Relaxed structures: P63/mmc TaS2(0001) on Fm-3m CrN(100)

7 cells of TaS2(0001) on 4 of CrN(100), with [1-100] along [011]; the film is strained by +3.8% and −0.8% in the plane and −1.2% along its normal. The learned potential PET-MAD placed the film on the substrate, for up to three pairs of terminations. DFT then relaxed up to 6 Å on each side of the interface, with the rest of the substrate held and the rest of the film rigid, and the same atoms of each slab alone.

The interface (88 Cr, 88 N, 28 S and 14 Ta atoms), relaxed in r2SCAN+rVV10:
218
Lattice="-5.9706 0 0 -2.9853 -11.531 0 0 0 46.08" pbc="T T F"
N -7.463 -11.133 6.792
N -4.478 -11.133 6.792
Cr -5.971 -9.692 6.792
Cr -2.985 -9.692 6.792
N -7.463 -8.251 6.792
N -4.478 -8.251 6.792
Cr -5.971 -6.809 6.792
Cr -2.985 -6.809 6.792
N -4.478 -5.368 6.792
N -1.493 -5.368 6.792
Cr -5.971 -3.927 6.792
Cr -2.985 -3.927 6.792
N -4.478 -2.485 6.792
N -1.493 -2.485 6.792
Cr -5.971 -1.044 6.792
Cr -2.985 -1.044 6.792
Cr -7.463 -11.029 8.864
Cr -4.478 -11.029 8.864
N -5.971 -9.588 8.864
N -2.985 -9.588 8.864
Cr -7.463 -8.146 8.864
Cr -4.478 -8.146 8.864
N -5.971 -6.705 8.864
N -2.985 -6.705 8.864
Cr -4.478 -5.264 8.864
Cr -1.493 -5.264 8.864
N -5.971 -3.822 8.864
N -2.985 -3.822 8.864
Cr -4.478 -2.381 8.864
Cr -1.493 -2.381 8.864
N -5.971 -0.94 8.864
N -2.985 -0.94 8.864
N -7.463 -10.925 10.937
N -4.478 -10.925 10.937
Cr -5.971 -9.483 10.937
Cr -2.985 -9.483 10.937
N -7.463 -8.042 10.937
N -4.478 -8.042 10.937
Cr -5.971 -6.601 10.937
Cr -2.985 -6.601 10.937
N -4.478 -5.159 10.937
N -1.493 -5.159 10.937
Cr -5.971 -3.718 10.937
Cr -2.985 -3.718 10.937
N -4.478 -2.276 10.937
N -1.493 -2.276 10.937
Cr -5.971 -0.835 10.937
Cr -2.985 -0.835 10.937
Cr -7.463 -10.82 13.009
Cr -4.478 -10.82 13.009
N -5.971 -9.379 13.009
N -2.985 -9.379 13.009
Cr -7.463 -7.938 13.009
Cr -4.478 -7.938 13.009
N -5.971 -6.496 13.009
N -2.985 -6.496 13.009
Cr -4.478 -5.055 13.009
Cr -1.493 -5.055 13.009
N -5.971 -3.614 13.009
N -2.985 -3.614 13.009
Cr -4.478 -2.172 13.009
Cr -1.493 -2.172 13.009
N -5.971 -0.731 13.009
N -2.985 -0.731 13.009
N -7.463 -10.716 15.081
N -4.478 -10.716 15.081
Cr -5.971 -9.275 15.081
Cr -2.985 -9.275 15.081
N -7.463 -7.833 15.081
N -4.478 -7.833 15.081
Cr -5.971 -6.392 15.081
Cr -2.985 -6.392 15.081
N -4.478 -4.95 15.081
N -1.493 -4.95 15.081
Cr -5.971 -3.509 15.081
Cr -2.985 -3.509 15.081
N -4.478 -2.068 15.081
N -1.493 -2.068 15.081
Cr -5.971 -0.626 15.081
Cr -2.985 -0.626 15.081
Cr -7.463 -10.612 17.154
Cr -4.478 -10.612 17.154
N -5.971 -9.17 17.154
N -2.985 -9.17 17.154
Cr -7.463 -7.729 17.154
Cr -4.478 -7.729 17.154
N -5.971 -6.287 17.154
N -2.985 -6.287 17.154
Cr -4.478 -4.846 17.154
Cr -1.493 -4.846 17.154
N -5.971 -3.405 17.154
N -2.985 -3.405 17.154
Cr -4.478 -1.963 17.154
Cr -1.493 -1.963 17.154
N -5.971 -0.522 17.154
N -2.985 -0.522 17.154
N -7.463 -10.507 19.226
N -4.478 -10.507 19.226
Cr -5.971 -9.066 19.226
Cr -2.985 -9.066 19.226
N -7.463 -7.624 19.226
N -4.478 -7.624 19.226
Cr -5.971 -6.183 19.226
Cr -2.985 -6.183 19.226
N -4.478 -4.742 19.226
N -1.493 -4.742 19.226
Cr -5.971 -3.3 19.226
Cr -2.985 -3.3 19.226
N -4.478 -1.859 19.226
N -1.493 -1.859 19.226
Cr -5.971 -0.418 19.226
Cr -2.985 -0.418 19.226
Cr -7.463 -10.403 21.298
Cr -4.478 -10.403 21.298
N -5.971 -8.961 21.298
N -2.985 -8.961 21.298
Cr -7.463 -7.52 21.298
Cr -4.478 -7.52 21.298
N -5.971 -6.079 21.298
N -2.985 -6.079 21.298
Cr -4.478 -4.637 21.298
Cr -1.493 -4.637 21.298
N -5.971 -3.196 21.298
N -2.985 -3.196 21.298
Cr -4.478 -1.755 21.298
Cr -1.493 -1.755 21.298
N -5.971 -0.313 21.298
N -2.985 -0.313 21.298
N -7.466 -10.301 23.337
N -4.477 -10.301 23.336
N -7.466 -7.417 23.341
N -4.478 -7.417 23.34
N -4.479 -4.535 23.345
N -1.494 -4.535 23.346
N -4.48 -1.653 23.342
N -1.493 -1.653 23.342
Cr -5.972 -8.869 23.375
Cr -2.986 -8.867 23.372
Cr -5.972 -5.984 23.379
Cr -2.987 -5.985 23.383
Cr -5.972 -3.106 23.381
Cr -2.987 -3.108 23.384
Cr -5.972 -0.223 23.373
Cr -2.987 -0.227 23.377
Cr -7.453 -10.2 25.444
Cr -4.491 -10.2 25.442
N -5.973 -8.747 25.436
N -2.987 -0.101 25.44
N -2.987 -8.751 25.459
Cr -7.455 -7.31 25.456
Cr -4.489 -7.311 25.454
N -5.973 -5.864 25.454
N -2.987 -5.864 25.466
Cr -4.482 -4.434 25.474
Cr -1.491 -4.433 25.475
N -5.973 -2.985 25.464
N -2.987 -2.983 25.459
Cr -4.474 -1.557 25.464
Cr -1.498 -1.556 25.463
N -5.972 -0.106 25.46
N -7.453 -10.096 27.41
N -4.498 -10.096 27.404
N -7.46 -7.225 27.423
N -4.491 -7.225 27.42
N -4.482 -4.331 27.44
N -1.502 -4.334 27.44
N -4.473 -1.439 27.429
N -1.508 -1.44 27.427
Cr -2.988 -11.494 27.487
Cr -5.972 -8.66 27.542
Cr -2.987 -8.695 27.474
Cr -2.989 -5.877 27.547
Cr -5.974 -2.819 27.542
Cr -2.987 -0.053 27.55
Cr -5.974 -5.734 27.55
Cr -2.989 -2.98 27.566
S -3.032 -10.184 29.956
S -5.986 -8.536 29.984
S -3.019 -6.779 29.973
S -5.991 -5.288 29.997
S -3.009 -3.494 30.001
S -5.998 -2.018 29.982
S -3.002 -0.248 29.991
Ta -4.949 -10.16 31.534
Ta -8 -8.514 31.492
Ta -4.955 -6.882 31.54
Ta -1.998 -5.2 31.541
Ta -4.98 -3.595 31.547
Ta -1.969 -1.909 31.547
Ta -5.008 -0.285 31.509
S -2.983 -10.161 33.036
S -6.021 -8.525 33.01
S -2.985 -6.86 33.036
S -5.992 -5.248 33.04
S -3.002 -3.546 33.043
S -5.971 -1.938 33.045
S -3.028 -0.263 33.019
S -7.043 -10.153 36.023
S -4.058 -8.505 36.023
S -7.043 -6.858 36.023
S -4.058 -5.211 36.023
S -1.073 -3.563 36.023
S -4.058 -1.916 36.023
S -1.073 -0.269 36.023
Ta -5.069 -10.155 37.55
Ta -8.054 -8.507 37.55
Ta -5.069 -6.86 37.55
Ta -2.083 -5.213 37.55
Ta -5.069 -3.566 37.55
Ta -2.083 -1.918 37.55
Ta -5.069 -0.271 37.55
S -7.045 -10.154 39.095
S -4.06 -8.507 39.095
S -7.045 -6.859 39.095
S -4.06 -5.212 39.095
S -1.075 -3.565 39.095
S -4.06 -1.918 39.095
S -1.075 -0.27 39.095

The strained slab of P63/mmc TaS2(0001) alone (28 S and 14 Ta atoms), relaxed in r2SCAN+rVV10:
42
Lattice="-5.9706 0 0 -2.9853 -11.531 0 0 0 22.4" pbc="T T F"
S -3.094 -10.112 6.63
S -6.079 -8.464 6.63
S -3.094 -6.817 6.63
S -6.079 -5.17 6.63
S -3.094 -3.522 6.63
S -6.079 -1.875 6.63
S -3.094 -0.228 6.63
Ta -5.074 -10.114 8.174
Ta -8.06 -8.466 8.174
Ta -5.074 -6.819 8.174
Ta -2.089 -5.172 8.174
Ta -5.074 -3.524 8.174
Ta -2.089 -1.877 8.174
Ta -5.074 -0.23 8.174
S -3.097 -10.111 9.709
S -6.082 -8.463 9.709
S -3.097 -6.816 9.709
S -6.082 -5.169 9.709
S -3.097 -3.522 9.709
S -6.082 -1.874 9.709
S -3.097 -0.227 9.709
S -7.119 -10.108 12.693
S -4.134 -8.461 12.693
S -7.119 -6.814 12.693
S -4.134 -5.166 12.693
S -1.149 -3.519 12.693
S -4.134 -1.872 12.693
S -1.149 -0.225 12.693
Ta -5.145 -10.11 14.22
Ta -8.13 -8.463 14.22
Ta -5.145 -6.816 14.22
Ta -2.16 -5.168 14.22
Ta -5.145 -3.521 14.22
Ta -2.16 -1.874 14.22
Ta -5.145 -0.227 14.22
S -7.122 -10.11 15.765
S -4.136 -8.462 15.765
S -7.122 -6.815 15.765
S -4.136 -5.168 15.765
S -1.151 -3.521 15.765
S -4.136 -1.873 15.765
S -1.151 -0.226 15.765
